Relaxed structures: P63/mmc Hf(10-10) on Pna21 MgGeN2(100)

2 cells of Hf(10-10) on 1 of MgGeN2(100), with [0001] along [001]; the film is strained by +3.6% and +2.8% in the plane and −1.5% along its normal. The learned potential PET-MAD placed the film on the substrate, for up to three pairs of terminations. DFT then relaxed up to 6 Å on each side of the interface, with the rest of the substrate held and the rest of the film rigid, and the same atoms of each slab alone.

The interface (14 Ge, 20 Hf, 14 Mg and 28 N atoms), relaxed in r2SCAN+rVV10:
76
Lattice="5.1618 0 0 0 6.5931 0 0 0 44.8" pbc="T T F"
N 0.492 5.69 6.877
Mg 2.482 5.778 6.973
N 0.689 2.592 7.171
Ge 2.422 2.523 7.4
N 3.291 4.041 7.734
Mg 5.158 0.777 7.816
Ge 0.016 4.23 7.761
N 3.08 0.938 7.965
N 0.474 4.229 9.63
N 0.685 0.701 9.84
Ge 2.527 0.809 9.804
Mg 2.58 4.145 9.758
N 3.282 5.895 10.513
Mg 5.161 2.481 10.625
Ge 5.144 5.75 10.57
N 3.063 2.346 10.711
N 0.488 5.648 12.367
Mg 2.58 5.781 12.45
Ge 2.541 2.467 12.512
N 0.681 2.59 12.587
N 3.262 4.004 13.247
Ge 5.122 4.126 13.322
Mg 0 0.812 13.384
N 3.069 0.945 13.467
N 0.488 4.242 15.112
Mg 2.58 4.109 15.195
N 0.681 0.707 15.332
Ge 2.541 0.83 15.257
N 3.262 5.886 15.992
Mg 0 2.484 16.129
Ge 5.122 5.763 16.067
N 3.069 2.351 16.212
N 0.488 5.648 17.857
Mg 2.58 5.781 17.94
Ge 2.541 2.467 18.002
N 0.681 2.59 18.077
N 3.262 4.004 18.737
Ge 5.122 4.126 18.812
Mg 0 0.812 18.874
N 3.069 0.945 18.957
N 0.486 4.244 20.598
Ge 2.541 0.834 20.747
Mg 2.573 4.122 20.67
N 0.683 0.711 20.839
N 3.271 5.889 21.478
Mg 5.155 2.501 21.643
Ge 5.128 5.755 21.565
N 3.06 2.376 21.684
N 0.516 5.621 23.344
Mg 2.597 5.756 23.418
Ge 2.534 2.443 23.465
N 0.688 2.604 23.592
N 3.289 3.969 24.264
Mg 0.087 0.78 24.399
N 3.093 0.932 24.374
Ge 0.085 4.16 24.486
Hf 3 4.057 26.305
Hf 2.934 0.724 26.353
Hf 0.391 5.65 27.219
Hf 0.398 2.377 27.267
Hf 2.965 2.391 29.032
Hf 2.962 5.675 29.032
Hf 0.388 0.738 29.855
Hf 0.38 4.019 29.859
Hf 2.971 0.734 31.721
Hf 2.971 4.03 31.721
Hf 0.39 2.383 32.58
Hf 0.39 5.68 32.58
Hf 2.965 2.383 34.449
Hf 2.965 5.68 34.449
Hf 0.387 0.734 35.298
Hf 0.387 4.031 35.298
Hf 2.97 0.731 37.093
Hf 2.97 4.028 37.093
Hf 0.387 2.379 37.88
Hf 0.387 5.675 37.88

The slab of Pna21 MgGeN2(100) alone (14 Ge, 14 Mg and 28 N atoms), relaxed in r2SCAN+rVV10:
56
Lattice="5.1618 0 0 0 6.5931 0 0 0 30.72" pbc="T T F"
N 0.492 5.69 6.575
Mg 2.482 5.778 6.67
N 0.689 2.592 6.869
Ge 2.422 2.523 7.097
N 3.291 4.041 7.432
Mg 5.158 0.777 7.514
Ge 0.016 4.23 7.459
N 3.08 0.938 7.662
N 0.474 4.229 9.328
N 0.685 0.701 9.538
Ge 2.527 0.809 9.502
Mg 2.58 4.145 9.456
N 3.282 5.895 10.211
Mg 5.161 2.481 10.322
Ge 5.144 5.75 10.268
N 3.063 2.346 10.409
N 0.488 5.648 12.065
Mg 2.58 5.781 12.148
Ge 2.541 2.467 12.21
N 0.681 2.59 12.285
N 3.262 4.004 12.944
Ge 5.122 4.126 13.02
Mg 0 0.812 13.081
N 3.069 0.945 13.164
N 0.488 4.242 14.81
Mg 2.58 4.109 14.893
N 0.681 0.707 15.03
Ge 2.541 0.83 14.955
N 3.262 5.886 15.69
Mg 0 2.484 15.827
Ge 5.122 5.763 15.765
N 3.069 2.351 15.91
N 0.488 5.648 17.555
Mg 2.58 5.781 17.638
Ge 2.541 2.467 17.7
N 0.681 2.59 17.775
N 3.262 4.004 18.435
Ge 5.122 4.126 18.51
Mg 0 0.812 18.572
N 3.069 0.945 18.655
N 0.482 4.246 20.31
Mg 2.58 4.112 20.402
N 0.695 0.7 20.511
Ge 2.558 0.843 20.454
Ge 5.105 5.783 21.223
N 3.262 5.89 21.178
Mg 5.153 2.451 21.272
N 3.053 2.364 21.388
N 0.508 5.654 23.052
Mg 2.581 5.815 23.206
Ge 2.6 2.36 23.264
N 0.711 2.546 23.287
Ge 5.012 4.068 23.637
N 3.273 4.005 23.826
Mg 5.069 0.81 24.055
N 3.079 0.898 24.144

The strained slab of P63/mmc Hf(10-10) alone (20 Hf atoms), relaxed in r2SCAN+rVV10:
20
Lattice="5.1618 0 0 0 6.5931 0 0 0 25.6" pbc="T T F"
Hf 2.953 0.742 7.081
Hf 2.953 4.04 7.081
Hf 0.375 2.391 7.88
Hf 0.375 5.688 7.88
Hf 2.955 2.392 9.669
Hf 2.955 5.688 9.669
Hf 0.373 0.744 10.503
Hf 0.373 4.04 10.503
Hf 2.958 0.742 12.369
Hf 2.958 4.039 12.369
Hf 0.377 2.392 13.228
Hf 0.377 5.688 13.228
Hf 2.952 2.392 15.097
Hf 2.952 5.688 15.097
Hf 0.374 0.743 15.946
Hf 0.374 4.039 15.946
Hf 2.957 0.74 17.741
Hf 2.957 4.036 17.741
Hf 0.374 2.387 18.528
Hf 0.374 5.684 18.528
